Relaxed structures: W(110) on Ta2C(01−11) (anti-CdI2 structure)

The metal film is strained to fit the substrate, and the learned potential PET-MAD placed it. DFT then relaxed the substrate's upper half and the film's two nearest planes, with the rest of the film rigid.

The substrate's slab alone (20 C and 40 Ta atoms), relaxed in r2SCAN+rVV10:
60
Lattice="-7.757 5.6171 0 -7.757 -5.6171 0 0 0 27.2425" pbc="T T F"
C -10.86 -3.072 5.5
C -7.757 -3.072 5.5
C -4.654 -3.072 5.5
C -9.308 2.545 5.5
C -6.205 2.545 5.5
Ta -13.962 1.054 5.564
Ta -10.86 1.054 5.564
Ta -7.757 1.054 5.564
Ta -4.654 1.054 5.564
Ta -1.551 1.054 5.564
Ta -12.411 -1.593 5.847
Ta -9.308 -1.593 5.847
Ta -6.206 -1.593 5.847
Ta -3.103 -1.593 5.847
Ta -7.757 4.025 5.847
Ta -10.86 -3.292 7.819
Ta -7.757 -3.292 7.819
Ta -4.654 -3.292 7.819
Ta -9.309 2.325 7.819
Ta -6.206 2.325 7.819
C -12.411 -1.761 7.987
C -9.309 -1.761 7.987
C -6.206 -1.761 7.987
C -3.103 -1.761 7.987
C -7.757 3.856 7.987
Ta -13.963 -0.232 8.175
Ta -10.86 -0.232 8.175
Ta -7.757 -0.232 8.175
Ta -4.654 -0.232 8.175
Ta -1.551 -0.232 8.175
Ta -12.411 -2.004 10.16
Ta -9.309 -2.004 10.16
Ta -6.206 -2.004 10.16
Ta -3.103 -2.004 10.16
Ta -7.757 3.613 10.16
C -13.963 -0.475 10.347
C -10.86 -0.475 10.347
C -7.757 -0.475 10.347
C -4.654 -0.475 10.347
C -1.551 -0.475 10.347
Ta -7.757 -4.561 10.515
Ta -12.411 1.056 10.515
Ta -9.308 1.056 10.515
Ta -6.205 1.056 10.515
Ta -3.102 1.056 10.515
Ta -13.962 -0.644 12.488
Ta -10.86 -0.644 12.488
Ta -7.757 -0.644 12.488
Ta -4.654 -0.644 12.488
Ta -1.551 -0.644 12.488
C -7.757 -4.781 12.835
Ta -9.309 -3.29 12.77
Ta -6.206 -3.29 12.77
C -12.411 0.836 12.835
C -9.308 0.836 12.835
C -6.206 0.836 12.835
C -3.103 0.836 12.835
Ta -10.86 2.327 12.77
Ta -7.757 2.327 12.77
Ta -4.654 2.328 12.77

The strained film alone (48 W atoms), relaxed in r2SCAN+rVV10:
48
Lattice="-7.757 5.6171 0 -7.757 -5.6171 0 0 0 27.2425" pbc="T T F"
W -9.504 -3.374 15.184
W -6.918 -2.438 15.184
W -12.089 -1.502 15.184
W -4.332 -1.502 15.184
W -9.504 -0.566 15.184
W -1.747 -0.566 15.184
W -14.675 0.371 15.184
W -6.918 0.371 15.184
W -12.089 1.307 15.184
W -4.332 1.307 15.184
W -9.504 2.243 15.184
W -6.918 3.179 15.184
W -8.216 -4.303 17.319
W -5.63 -3.367 17.319
W -10.802 -2.43 17.319
W -8.216 -1.494 17.319
W -13.387 -0.558 17.319
W -5.63 -0.558 17.319
W -10.801 0.378 17.319
W -3.044 0.378 17.319
W -8.216 1.314 17.319
W -5.63 2.251 17.319
W -10.802 3.187 17.319
W -8.216 4.123 17.319
W -9.51 -3.367 19.533
W -6.925 -2.431 19.533
W -12.096 -1.495 19.533
W -4.339 -1.495 19.533
W -9.51 -0.559 19.533
W -1.753 -0.559 19.533
W -14.682 0.377 19.533
W -6.925 0.377 19.533
W -12.096 1.314 19.533
W -4.339 1.314 19.533
W -9.51 2.25 19.533
W -6.925 3.186 19.533
W -8.218 -4.304 21.768
W -5.632 -3.367 21.768
W -10.803 -2.431 21.768
W -8.217 -1.495 21.768
W -13.389 -0.559 21.768
W -5.632 -0.559 21.768
W -10.803 0.377 21.768
W -3.046 0.377 21.768
W -8.217 1.314 21.768
W -5.632 2.25 21.768
W -10.803 3.186 21.768
W -8.218 4.122 21.768
